Relaxed surfaces of Sn3Ge3RhCo3Te6 (R-3)

Miller indices refer to the conventional cell with roughly a = 12.7 Å, c = 15.6 Å. A slab's termination, or an adsorbate's site, needn't be the most stable one. Unless it was free, the lattice is the bulk crystal's, which may come from another functional.

A (10-11) slab (12 Co, 12 Ge, 4 Rh, 12 Sn and 24 Te atoms), relaxed in r2SCAN with the first 32 atoms held:
64
Lattice="9.0138 0 0 0.0639 9.0136 0 0 0 31.079" pbc="T T F"
Ge 1.622 2.666 11.771
Te 7.885 2.999 11.757
Te 1.448 5.757 11.779
Ge 7.711 6.09 11.765
Te 6.087 8.865 13.047
Te 4.684 5.794 13.215
Ge 2.997 8.871 13.243
Sn 4.576 2.882 13.321
Co 2.376 6.68 13.936
Co 2.327 2.041 13.958
Rh 6.938 2.091 14.003
Co 7.016 6.701 13.953
Ge 0.197 7.39 14.563
Te 1.628 4.353 14.849
Sn 7.642 4.448 14.789
Te 0.17 1.128 14.896
Sn 3.233 7.3 16.183
Te 3.251 1.286 16.278
Te 6.146 7.406 16.272
Sn 6.164 1.392 16.366
Te 7.768 4.339 17.701
Te 0.213 7.564 17.654
Sn 1.755 4.244 17.76
Ge 0.186 1.302 17.987
Rh 2.459 6.601 18.546
Co 2.381 1.991 18.596
Co 7.02 2.012 18.613
Co 7.07 6.651 18.592
Sn 4.821 5.81 19.228
Te 4.713 2.898 19.334
Ge 6.464 8.835 19.307
Te 3.374 8.841 19.503
Te 3.042 1.447 7.217
Te 6.243 7.366 7.189
Sn 3.348 7.511 7.199
Sn 6.003 1.265 7.421
Te 7.74 4.353 8.466
Te 0.164 7.754 8.81
Sn 1.583 4.28 8.92
Ge 0.128 1.308 9.378
Rh 2.435 6.657 9.478
Co 2.327 2.03 9.63
Co 6.972 2.046 9.607
Co 7.043 6.678 9.582
Sn 4.797 5.844 10.149
Te 4.681 2.937 10.307
Ge 6.368 8.848 10.26
Te 3.366 8.868 10.477
Te 1.552 5.608 20.737
Ge 7.83 6.04 20.699
Ge 1.714 2.611 20.758
Te 7.956 2.881 20.79
Te 6.079 8.828 22.167
Te 4.765 5.747 22.298
Ge 3.089 8.833 22.278
Sn 4.624 2.835 22.392
Co 7.139 6.648 22.742
Co 2.371 6.565 22.818
Co 2.314 2.044 22.854
Rh 7.035 2.057 23.01
Ge 0.258 7.378 23.123
Sn 7.826 4.443 23.635
Te 0.275 0.982 23.764
Te 1.724 4.313 23.945

A (10-11) slab (12 Co, 12 Ge, 4 Rh, 12 Sn and 24 Te atoms), relaxed in r2SCAN with the first 32 atoms held:
64
Lattice="9.0138 0 0 0.0639 9.0136 0 0 0 31.079" pbc="T T F"
Ge 1.622 2.666 11.771
Te 7.885 2.999 11.757
Te 1.448 5.757 11.779
Ge 7.711 6.09 11.765
Te 6.087 8.865 13.047
Te 4.684 5.794 13.215
Ge 2.997 8.871 13.243
Sn 4.576 2.882 13.321
Co 2.376 6.68 13.936
Co 2.327 2.041 13.958
Rh 6.938 2.091 14.003
Co 7.016 6.701 13.953
Ge 0.197 7.39 14.563
Te 1.628 4.353 14.849
Sn 7.642 4.448 14.789
Te 0.17 1.128 14.896
Sn 3.233 7.3 16.183
Te 3.251 1.286 16.278
Te 6.146 7.406 16.272
Sn 6.164 1.392 16.366
Te 7.768 4.339 17.701
Te 0.213 7.564 17.654
Sn 1.755 4.244 17.76
Ge 0.186 1.302 17.987
Rh 2.459 6.601 18.546
Co 2.381 1.991 18.596
Co 7.02 2.012 18.613
Co 7.07 6.651 18.592
Sn 4.821 5.81 19.228
Te 4.713 2.898 19.334
Ge 6.464 8.835 19.307
Te 3.374 8.841 19.503
Sn 6.205 1.445 7.236
Te 3.073 1.495 7.196
Te 6.307 7.416 7.163
Sn 3.539 7.702 7.451
Te 7.723 4.341 8.467
Te 0.153 7.729 8.768
Sn 1.554 4.267 8.925
Ge 0.106 1.293 9.362
Rh 2.42 6.642 9.495
Co 2.307 2.018 9.626
Co 6.968 2.033 9.604
Co 7.02 6.671 9.575
Sn 4.79 5.804 10.194
Ge 6.389 8.864 10.218
Te 4.675 2.908 10.3
Te 3.349 8.877 10.499
Te 1.55 5.611 20.739
Ge 7.825 6.045 20.701
Ge 1.714 2.617 20.755
Te 7.955 2.887 20.787
Te 6.083 8.835 22.169
Te 4.765 5.754 22.298
Ge 3.084 8.841 22.28
Sn 4.626 2.842 22.393
Co 7.138 6.655 22.743
Co 2.374 6.571 22.819
Co 2.315 2.051 22.853
Rh 7.038 2.065 23.009
Ge 0.255 7.383 23.128
Sn 7.829 4.452 23.635
Te 0.277 0.99 23.765
Te 1.729 4.325 23.949

A (10-11) slab (12 Co, 12 Ge, 4 Rh, 12 Sn and 24 Te atoms), relaxed in r2SCAN:
64
Lattice="9.0138 0 0 0.0639 9.0136 0 0 0 32.3611" pbc="T T F"
Te 2.976 2.27 7.111
Sn 6.016 2.043 7.192
Te 7.577 4.421 8.37
Sn 1.596 4.275 8.668
Te 9.062 7.745 8.672
Ge 0.026 1.374 9.33
Rh 2.293 6.662 9.427
Co 6.881 2.127 9.582
Co 7.024 6.672 9.581
Co 2.194 2.079 9.657
Sn 4.713 5.883 10.086
Ge 6.307 8.918 10.093
Te 4.558 2.962 10.326
Te 3.284 8.906 10.283
Te 7.8 3.127 11.719
Te 1.404 5.845 11.663
Ge 7.643 6.105 11.706
Ge 1.519 2.662 11.752
Te 6.032 8.953 12.912
Te 4.622 5.872 13.099
Ge 2.982 8.942 13.093
Sn 4.51 2.954 13.263
Co 2.317 6.771 13.801
Co 2.258 2.103 13.89
Rh 6.87 2.168 13.95
Co 6.954 6.784 13.867
Ge 0.136 7.48 14.467
Te 1.556 4.432 14.72
Sn 7.566 4.527 14.722
Te 0.103 1.201 14.827
Sn 3.168 7.381 16.058
Te 3.188 1.343 16.191
Te 6.081 7.477 16.17
Sn 6.101 1.44 16.304
Te 0.153 7.62 17.535
Sn 1.703 4.294 17.639
Te 7.713 4.389 17.641
Ge 0.119 1.341 17.894
Rh 2.399 6.653 18.411
Co 2.315 2.036 18.494
Co 7.011 6.718 18.471
Co 6.952 2.049 18.56
Sn 4.759 5.867 19.098
Te 4.647 2.948 19.262
Ge 6.351 8.892 19.268
Te 3.301 8.881 19.449
Te 1.469 5.694 20.642
Ge 7.75 6.159 20.609
Ge 1.626 2.716 20.656
Te 7.865 2.975 20.698
Te 4.712 5.859 22.035
Te 6.049 8.928 22.078
Sn 4.556 2.937 22.276
Ge 3.026 8.916 22.268
Co 7.075 6.742 22.705
Co 2.245 2.148 22.78
Co 2.389 6.694 22.779
Rh 6.976 2.159 22.934
Ge 0.23 7.446 23.031
Te 0.207 1.075 23.689
Sn 7.673 4.546 23.693
Te 1.692 4.399 23.991
Sn 3.254 6.778 25.169
Te 6.293 6.55 25.25

A (0001) slab (12 Co, 12 Ge, 4 Rh, 12 Sn and 24 Te atoms), relaxed in r2SCAN:
64
Lattice="12.7925 0 0 -6.3963 11.0786 0 0 0 24.5464" pbc="T T F"
Te 10.715 0.295 7.361
Te 1.294 1.651 7.361
Te 7.179 9.132 7.361
Te 2.143 4.831 7.885
Te -3.284 6.807 7.885
Te 1.141 10.519 7.885
Rh 6.396 3.693 8.313
Co 0.155 3.463 8.653
Co -3.475 9.213 8.653
Co 3.32 9.481 8.653
Ge 2.682 0.38 9.186
Ge 11.122 2.133 9.186
Ge 5.385 8.566 9.186
Sn -1.108 5.508 9.428
Sn 2.18 7.365 9.428
Sn -1.072 9.284 9.428
Sn 7.601 1.867 9.642
Sn 4.213 3.563 9.642
Sn 7.375 5.649 9.642
Ge 1.118 2.922 10.616
Ge -4.425 8.65 10.616
Ge 3.307 10.586 10.616
Rh 0 7.386 10.894
Co 3.121 1.756 11.026
Co 9.711 1.825 11.026
Co 6.357 7.498 11.026
Te 5.453 0.643 11.255
Te 9.509 4.401 11.255
Te 4.227 6.035 11.255
Te 0.928 5.346 12.22
Te -2.23 7.602 12.22
Te 1.303 9.209 12.22
Te -0.928 2.04 12.326
Te 5.094 9.256 12.326
Te -4.166 10.862 12.326
Te 8.566 1.351 13.291
Te 3.284 2.985 13.291
Te 7.34 6.743 13.291
Co -3.121 5.629 13.521
Co 3.081 5.561 13.521
Co 0.039 10.967 13.521
Rh 0 0 13.652
Ge -1.118 4.464 13.931
Ge 3.089 7.879 13.931
Ge -1.972 9.815 13.931
Sn 5.418 1.737 14.904
Sn 8.579 3.823 14.904
Sn 5.192 5.518 14.904
Sn 10.612 0.02 15.118
Sn 1.108 1.878 15.118
Sn 7.469 9.18 15.118
Ge 1.671 5.253 15.36
Ge -2.682 7.005 15.36
Ge 1.012 9.899 15.36
Co -0.155 3.923 15.893
Co 3.077 8.983 15.893
Co -2.922 9.252 15.893
Rh 6.396 3.693 16.234
Te 3.284 0.579 16.662
Te 10.65 2.554 16.662
Te 5.256 7.946 16.662
Te -1.294 5.735 17.186
Te 2.077 7.09 17.186
Te -0.783 9.332 17.186

A (31-42) slab (24 Co, 24 Ge, 8 Rh, 24 Sn and 48 Te atoms), relaxed in r2SCAN:
128
Lattice="9.0138 0 0 -0.2554 28.4423 0 0 0 28.1734" pbc="T T F"
Te 8.883 2.774 7.263
Rh 2.088 2.735 8.516
Co 6.992 2.615 8.719
Sn 7.473 7.078 8.916
Te 4.31 11.564 9.149
Te 1.562 7.085 9.23
Te 3.019 21.217 9.209
Sn 4.569 2.437 9.335
Ge 5.942 21.386 9.26
Te 7.773 10.257 9.428
Sn 5.799 14.749 9.715
Te 2.804 14.956 9.709
Te 5.66 24.674 9.742
Ge -0.233 26.188 9.66
Te 8.766 23.367 9.835
Ge 7.563 0.796 9.928
Co 6.607 26.981 9.927
Te 5.821 18.568 9.985
Te 1.286 0.948 10.091
Co 6.632 12.422 10.072
Co 2.081 12.529 10.056
Sn 2.837 24.876 10.1
Co 1.863 27.081 10.05
Te 4.253 28.013 10.143
Te 7.507 4.372 10.306
Ge 1.297 10.406 10.34
Sn 1.471 4.402 10.365
Sn 4.303 8.928 10.368
Ge 8.822 13.012 10.448
Ge 3.178 18.955 10.586
Rh 6.715 8.415 11.077
Co 6.624 22.646 11.126
Rh 1.992 22.721 11.148
Co 2.062 8.519 11.347
Ge 7.311 20.638 11.981
Sn 4.37 22.249 12.013
Te 4.452 3.19 12.135
Ge 5.979 12.751 12.218
Ge 8.839 17.75 12.245
Te 3.064 12.508 12.275
Sn 7.179 26.841 12.285
Te 8.889 7.88 12.381
Sn 2.834 16.103 12.433
Co 6.643 18.454 12.413
Te 1.169 26.854 12.404
Te 5.752 16.009 12.46
Co 2.004 18.483 12.503
Te 0.934 20.776 12.532
Te 7.719 1.832 12.644
Sn 5.899 6.465 12.556
Te 8.824 14.625 12.708
Co 2.131 4.205 12.794
Co 6.773 4.16 12.776
Te 2.996 6.597 12.783
Ge 1.464 1.939 12.909
Te 5.814 10.109 12.997
Sn 4.401 0.333 13.075
Ge 2.695 9.909 13.15
Te 4.341 19.458 13.177
Te 7.319 24.097 13.177
Ge 8.951 5.026 13.277
Sn 1.289 24.053 13.283
Co 6.665 14.098 13.999
Rh 2.078 14.165 13.987
Co 2.157 0.041 14.174
Rh 6.489 28.417 14.186
Ge 8.886 9.114 14.897
Sn 7.278 18.529 14.891
Ge 6.128 4.23 15.023
Te 1.248 18.485 14.997
Te 4.226 23.124 14.996
Sn 4.421 13.807 15.098
Te 3.008 4.03 15.177
Ge 7.358 12.201 15.265
Te 5.827 7.543 15.39
Co 6.691 9.935 15.38
Co 2.049 9.98 15.397
Te 1.103 12.308 15.53
Te 8.757 27.957 15.465
Sn 2.924 7.674 15.618
Te 7.633 21.806 15.642
Co 6.563 24.099 15.67
Sn 5.733 26.479 15.74
Te 2.815 26.573 15.714
Te 8.947 6.26 15.792
Te 7.398 15.728 15.769
Co 1.924 24.128 15.761
Te 5.759 1.632 15.898
Sn 1.388 15.741 15.889
Ge 8.742 24.832 15.929
Ge 2.843 1.389 15.955
Te 4.37 10.95 16.038
Sn 4.197 20.333 16.16
Ge 1.256 21.944 16.192
Co 6.761 5.621 16.827
Co 1.943 19.936 17.047
Rh 6.575 19.861 17.026
Rh 2.107 5.725 17.096
Ge 5.389 23.627 17.588
Ge 0 1.128 17.725
Ge 7.525 3.733 17.833
Sn 4.519 5.211 17.805
Sn 7.352 9.738 17.808
Te 1.315 9.768 17.868
Te 4.314 14.569 18.03
Co 6.741 1.61 18.117
Co 2.191 1.718 18.101
Te 7.536 13.191 18.082
Co 6.704 15.501 18.123
Sn 5.73 17.706 18.074
Ge 1.259 13.344 18.246
Co 1.96 15.601 18.246
Te 2.746 24.014 18.188
Te 8.815 19.215 18.338
Te 2.907 17.908 18.432
Ge 8.8 16.394 18.514
Te 5.763 27.626 18.464
Sn 2.768 27.833 18.459
Te 1.049 3.883 18.745
Sn 4.253 11.703 18.839
Te 7.26 7.054 18.943
Ge 2.625 21.196 18.913
Te 4.512 2.575 19.025
Te 5.548 21.365 18.964
Sn 1.349 7.062 19.257
Co 1.83 11.524 19.455
Rh 6.734 11.405 19.657
Te -0.061 11.365 20.91

A (21-31) slab (18 Co, 18 Ge, 6 Rh, 18 Sn and 36 Te atoms), relaxed in r2SCAN with the first 38 atoms held:
96
Lattice="9.0138 0 0 -0.1916 20.0974 0 0 0 27.3877" pbc="T T F"
Ge 6.145 5.301 11.212
Sn 2.914 8.781 11.208
Te 4.365 12.11 11.247
Te 3.055 5.123 11.294
Te 8.908 7.346 11.621
Te 8.992 0.624 12.133
Ge 2.741 2.668 12.541
Te 5.831 2.847 12.46
Te 4.33 15.957 12.507
Sn 5.781 19.286 12.546
Te 2.868 19.412 12.601
Co 6.751 6.908 12.855
Rh 2.14 6.971 12.879
Co 1.998 17.02 12.995
Co 6.637 16.996 12.983
Sn 7.323 11.293 13.15
Te 7.566 14.653 13.109
Te 1.309 11.281 13.261
Ge 8.816 17.872 13.343
Ge 1.303 14.787 13.414
Sn 4.502 6.709 13.89
Sn 4.256 13.302 13.906
Ge 7.455 5.223 14.382
Ge 8.956 2.139 14.453
Te 7.449 8.73 14.535
Sn 1.436 8.718 14.646
Te 1.193 5.358 14.687
Co 2.121 3.015 14.813
Co 6.76 2.99 14.802
Rh 6.619 13.04 14.917
Co 2.008 13.103 14.941
Te 5.891 0.599 15.195
Sn 2.978 0.725 15.25
Te 4.429 4.053 15.289
Te 2.927 17.164 15.336
Ge 6.017 17.342 15.255
Te 8.78 19.387 15.663
Te 8.864 12.665 16.175
Te 3.067 13.334 7.047
Te 8.733 14.711 7.579
Ge 5.587 13.289 7.804
Te 5.928 10.741 8.305
Te 4.395 3.807 8.38
Sn 5.836 7.091 8.532
Te 2.868 7.278 8.561
Ge 2.909 10.87 8.581
Sn 7.327 19.379 8.843
Te 7.82 2.562 8.942
Rh 1.974 14.982 8.869
Co 6.732 14.807 9.012
Co 6.714 4.815 9.118
Co 2.129 4.882 9.097
Te 1.384 19.415 9.093
Ge 8.89 5.465 9.488
Ge 1.369 2.794 9.677
Sn 4.362 14.9 9.857
Sn 4.388 1.335 9.962
Te 7.332 16.803 10.44
Ge 7.448 13.273 10.499
Sn 1.277 16.871 10.532
Ge -0.089 10.374 10.593
Co 6.741 11.009 10.733
Te 1.188 13.464 10.704
Rh 6.779 0.929 10.795
Co 2.089 11.105 10.774
Co 2.135 1.061 10.946
Te 5.826 8.62 11.121
Te 5.634 14.869 16.436
Ge 2.699 14.649 16.52
Sn 5.894 11.232 16.679
Te 2.938 11.308 16.706
Te 4.366 7.946 16.825
Co 6.626 18.955 16.848
Co 6.761 8.878 16.87
Co 2.005 8.964 16.978
Rh 1.971 19.084 17.004
Te 7.58 6.545 17.084
Sn 7.437 3.084 17.242
Te 1.4 3.1 17.294
Ge 1.332 6.713 17.269
Ge 8.857 9.538 17.325
Sn 4.367 18.665 17.828
Sn 4.31 5.201 17.958
Ge 7.396 17.203 18.075
Ge -0.134 14.533 18.198
Co 6.617 15.124 18.626
Co 2.044 15.21 18.591
Te 7.362 0.573 18.724
Co 1.899 5.041 18.662
Rh 6.783 4.97 18.861
Te 0.926 17.45 18.87
Sn 1.445 0.579 18.997
Te 5.874 12.776 19.243
Sn 2.875 12.951 19.272
Te 4.361 16.198 19.373
Te -0.008 5.041 20.111
